Relaxed structures: P212121 BaSiO3(001) on C2/m Ca3V2O8(100)

3 cells of BaSiO3(001) on 2 of Ca3V2O8(100), with [010] along [010]; the film is strained by +2.6% and −1.7% in the plane and −0.1% along its normal. The learned potential PET-MAD placed the film on the substrate, for up to three pairs of terminations. DFT then relaxed up to 6 Å on each side of the interface, with the rest of the substrate held and the rest of the film rigid, and the same atoms of each slab alone.

The interface (18 Ba, 30 Ca, 134 O, 18 Si and 20 V atoms), relaxed in r2SCAN+rVV10:
220
Lattice="5.4834 0 0 0 14.0708 0 0 0 53.76" pbc="T T F"
O 2.097 4.153 7.234
O 2.097 11.188 7.234
O 2.01 1.525 7.982
Ca 0.077 4.885 7.956
O 2.01 8.56 7.982
Ca 0.077 11.92 7.956
V 2.572 3.038 8.405
V 2.572 10.073 8.405
O 4.307 3.152 8.782
O 4.307 10.187 8.782
O 4.167 6.466 9.024
O 4.167 13.502 9.024
O 1.269 6.131 9.448
O 1.269 13.166 9.448
Ca 0.233 1.307 9.487
Ca 0.233 8.342 9.487
O 1.573 3.381 9.802
O 1.573 10.416 9.802
V 2.831 6.451 10.097
V 2.831 13.487 10.097
O 2.695 0.863 10.969
O 2.695 7.898 10.969
Ca 0.07 4.714 11.136
Ca 0.07 11.75 11.136
O 3.135 5.219 11.254
O 3.135 12.254 11.254
O 5.306 2.42 11.561
O 5.306 9.456 11.561
Ca 2.814 2.927 11.9
Ca 2.814 9.962 11.9
O 0.067 6.73 12.072
O 0.067 13.765 12.072
V 0 1.21 12.772
V 0 8.246 12.772
O 1.403 4.289 13.442
O 4.081 4.289 13.442
O 1.403 11.324 13.442
O 4.081 11.324 13.442
Ca 2.742 6.346 13.593
Ca 2.742 13.381 13.593
O 1.403 1.368 13.745
O 4.081 1.368 13.745
O 1.403 8.403 13.745
O 4.081 8.403 13.745
V 0 4.446 14.414
V 0 11.482 14.414
O 0 5.962 15.158
O 0 12.998 15.158
Ca 2.742 2.64 15.256
Ca 2.742 9.676 15.256
O 0 3.215 15.609
O 0 10.251 15.609
O 2.742 0.326 15.837
O 2.742 7.361 15.837
Ca 0 0.901 16.191
Ca 0 7.936 16.191
O 2.742 4.614 16.288
O 2.742 11.65 16.288
V 2.742 6.13 17.032
V 2.742 13.166 17.032
O 1.339 2.173 17.702
O 4.144 2.173 17.702
O 1.339 9.209 17.702
O 4.144 9.209 17.702
Ca 0 4.231 17.853
Ca 0 11.266 17.853
O 1.339 6.288 18.004
O 4.144 6.288 18.004
O 1.339 13.324 18.004
O 4.144 13.324 18.004
V 2.742 2.331 18.674
V 2.742 9.366 18.674
O 2.742 3.847 19.418
O 2.742 10.882 19.418
Ca 0 0.525 19.516
Ca 0 7.56 19.516
O 2.742 1.1 19.869
O 2.742 8.135 19.869
O 0 5.246 20.097
O 0 12.281 20.097
O 0 2.499 20.548
Ca 2.742 5.821 20.451
O 0 9.535 20.548
Ca 2.742 12.856 20.451
V 0 4.015 21.292
V 0 11.05 21.292
O 1.403 0.058 21.962
O 4.081 0.058 21.962
O 1.403 7.093 21.962
O 4.081 7.093 21.962
Ca 2.742 2.115 22.113
Ca 2.742 9.151 22.113
O 1.403 4.173 22.264
O 4.081 4.173 22.264
O 1.403 11.208 22.264
O 4.081 11.208 22.264
V 5.475 0.243 22.918
V 5.475 7.254 22.926
O 0.071 8.786 23.598
O 0.027 1.747 23.661
Ca 2.778 5.531 23.748
Ca 2.835 12.575 23.758
O 5.274 13.092 24.107
O 5.31 6.058 24.153
O 3.063 3.205 24.414
O 3.192 10.273 24.549
Ca 0.058 10.784 24.559
O 2.562 0.522 24.749
O 2.764 7.599 24.745
Ca 5.454 3.731 24.78
V 2.791 1.987 25.581
V 2.834 9.014 25.668
O 1.646 5.131 25.813
O 1.569 12.121 25.78
Ca 0.29 0.136 26.137
O 1.282 2.313 26.335
Ca 0.22 7.093 26.28
O 1.239 9.298 26.264
O 4.185 1.941 26.568
O 4.335 12.37 26.72
O 4.328 5.124 26.828
O 4.103 8.943 26.845
V 2.626 12.379 27.117
V 2.624 5.339 27.209
O 2.148 6.877 27.729
Ca 0.017 10.673 27.787
O 2.059 13.819 27.793
Ca 5.471 3.248 28.055
O 2.102 4.188 28.347
O 2.3 11.185 28.255
O 4.981 2.078 29.878
Ba 3.029 8.411 29.88
O 4.886 10.94 29.867
O 4.645 6.299 30.066
Ba 2.777 13.11 30.426
Ba 2.952 4.033 30.769
Si 0.28 1.463 31.135
O 1.881 1.587 31.115
O 1.728 6.531 31.13
Si 0.197 10.6 31.221
O 1.798 10.661 31.16
Si 0.183 6.125 31.276
O 5.433 13.899 31.387
O 0.206 4.487 31.682
O 5.15 9.096 31.666
O 5.194 11.54 32.496
O 5.205 2.119 32.565
O 5.079 6.768 32.71
Si 5.048 13.159 32.864
Si 5.213 3.709 33.084
O 3.476 13.373 33.089
Si 5.086 8.374 33.167
O 3.688 4.05 33.418
Ba 2.346 1.572 33.901
Ba 2.357 6.369 33.936
O 3.717 8.684 33.909
Ba 2.365 10.896 33.88
O 0.862 8.685 34.1
O 0.555 13.515 34.062
O 0.806 3.903 34.24
O 3.491 1.7 36.221
O 3.491 6.39 36.221
O 3.491 11.081 36.221
Ba 5.158 4.134 36.572
Ba 5.158 8.824 36.572
Ba 5.158 13.515 36.572
O 0.92 1.733 37.151
O 0.92 6.423 37.151
O 0.92 11.114 37.151
Si 2.472 2.021 37.407
Si 2.472 6.711 37.407
Si 2.472 11.401 37.407
O 2.557 3.646 37.791
O 2.557 8.336 37.791
O 2.557 13.026 37.791
O 2.944 1.298 38.838
O 2.944 5.989 38.838
O 2.944 10.679 38.838
Si 3.023 4.361 39.225
Si 3.023 9.051 39.225
Si 3.023 13.742 39.225
O 4.562 4.019 39.491
O 4.562 8.709 39.491
O 4.562 13.399 39.491
Ba 0.337 1.763 40.072
Ba 0.337 6.453 40.072
Ba 0.337 11.143 40.072
O 1.994 4.095 40.415
O 1.994 8.785 40.415
O 1.994 13.476 40.415
O 4.763 1.679 42.429
O 4.763 6.369 42.429
O 4.763 11.059 42.429
Ba 3.073 3.926 42.794
Ba 3.073 8.616 42.794
Ba 3.073 13.306 42.794
O 1.833 1.649 43.465
O 1.833 6.339 43.465
O 1.833 11.029 43.465
Si 0.263 1.348 43.642
Si 0.263 6.038 43.642
Si 0.263 10.729 43.642
O 0.142 4.408 43.97
O 0.142 9.099 43.97
O 0.142 13.789 43.97
O 5.261 2.065 45.066
O 5.261 6.755 45.066
O 5.261 11.445 45.066
Si 5.228 3.71 45.457
Si 5.228 8.4 45.457
Si 5.228 13.09 45.457
O 3.677 4.019 45.709
O 3.677 8.709 45.709
O 3.677 13.399 45.709
Ba 2.384 1.587 46.217
Ba 2.384 6.278 46.217
Ba 2.384 10.968 46.217
O 0.871 4.004 46.529
O 0.871 8.694 46.529
O 0.871 13.384 46.529

The strained slab of P212121 BaSiO3(001) alone (18 Ba, 54 O and 18 Si atoms), relaxed in r2SCAN+rVV10:
90
Lattice="5.4834 0 0 0 14.0708 0 0 0 30.24" pbc="T T F"
O 4.599 1.661 6.896
O 4.599 6.351 6.896
O 4.599 11.041 6.896
Ba 3.062 3.935 7.229
Ba 3.062 8.626 7.229
Ba 3.062 13.316 7.229
O 1.785 1.672 7.74
O 1.785 6.362 7.74
O 1.785 11.053 7.74
Si 0.231 1.366 7.981
Si 0.231 6.056 7.981
Si 0.231 10.746 7.981
O 0.19 4.41 8.368
O 0.19 9.1 8.368
O 0.19 13.79 8.368
O 5.313 2.062 9.465
O 5.313 6.752 9.465
O 5.313 11.442 9.465
Si 5.185 3.693 9.793
Si 5.185 8.383 9.793
Si 5.185 13.073 9.793
O 3.613 3.99 9.963
O 3.613 8.68 9.963
O 3.613 13.37 9.963
Ba 2.373 1.578 10.642
Ba 2.373 6.268 10.642
Ba 2.373 10.958 10.642
O 0.686 4.029 11.005
O 0.686 8.719 11.005
O 0.686 13.409 11.005
O 3.457 1.693 13.022
O 3.457 6.383 13.022
O 3.457 11.074 13.022
Ba 5.124 4.127 13.374
Ba 5.124 8.817 13.374
Ba 5.124 13.508 13.374
O 0.887 1.726 13.952
O 0.887 6.416 13.952
O 0.887 11.107 13.952
Si 2.438 2.014 14.209
Si 2.438 6.704 14.209
Si 2.438 11.394 14.209
O 2.524 3.639 14.593
O 2.524 8.329 14.593
O 2.524 13.019 14.593
O 2.91 1.291 15.639
O 2.91 5.981 15.639
O 2.91 10.672 15.639
Si 2.99 4.354 16.027
Si 2.99 9.044 16.027
Si 2.99 13.734 16.027
O 4.528 4.012 16.293
O 4.528 8.702 16.293
O 4.528 13.392 16.293
Ba 0.304 1.756 16.874
Ba 0.304 6.446 16.874
Ba 0.304 11.136 16.874
O 1.96 4.088 17.217
O 1.96 8.778 17.217
O 1.96 13.469 17.217
O 4.729 1.672 19.231
O 4.729 6.362 19.231
O 4.729 11.053 19.231
Ba 3.039 3.919 19.596
Ba 3.039 8.609 19.596
Ba 3.039 13.299 19.596
O 1.8 1.642 20.267
O 1.8 6.332 20.267
O 1.8 11.022 20.267
Si 0.229 1.341 20.443
Si 0.229 6.031 20.443
Si 0.229 10.722 20.443
O 0.108 4.401 20.772
O 0.108 9.092 20.772
O 0.108 13.782 20.772
O 5.228 2.058 21.868
O 5.228 6.748 21.868
O 5.228 11.438 21.868
Si 5.194 3.703 22.259
Si 5.194 8.393 22.259
Si 5.194 13.084 22.259
O 3.644 4.012 22.511
O 3.644 8.702 22.511
O 3.644 13.393 22.511
Ba 2.35 1.581 23.019
Ba 2.35 6.271 23.019
Ba 2.35 10.961 23.019
O 0.837 3.997 23.331
O 0.837 8.687 23.331
O 0.837 13.377 23.331
